Relaxed crystal structures

ScZr3B (Pm-3m), relaxed in r2SCAN:
{"group": "Pm-3m", "cell": {"a": 4.745}, "sites": [["Sc", "1a", 0, 0, 0], ["Zr", "3c", 0, 0.5, 0.5], ["B", "1b", 0.5, 0.5, 0.5]]}
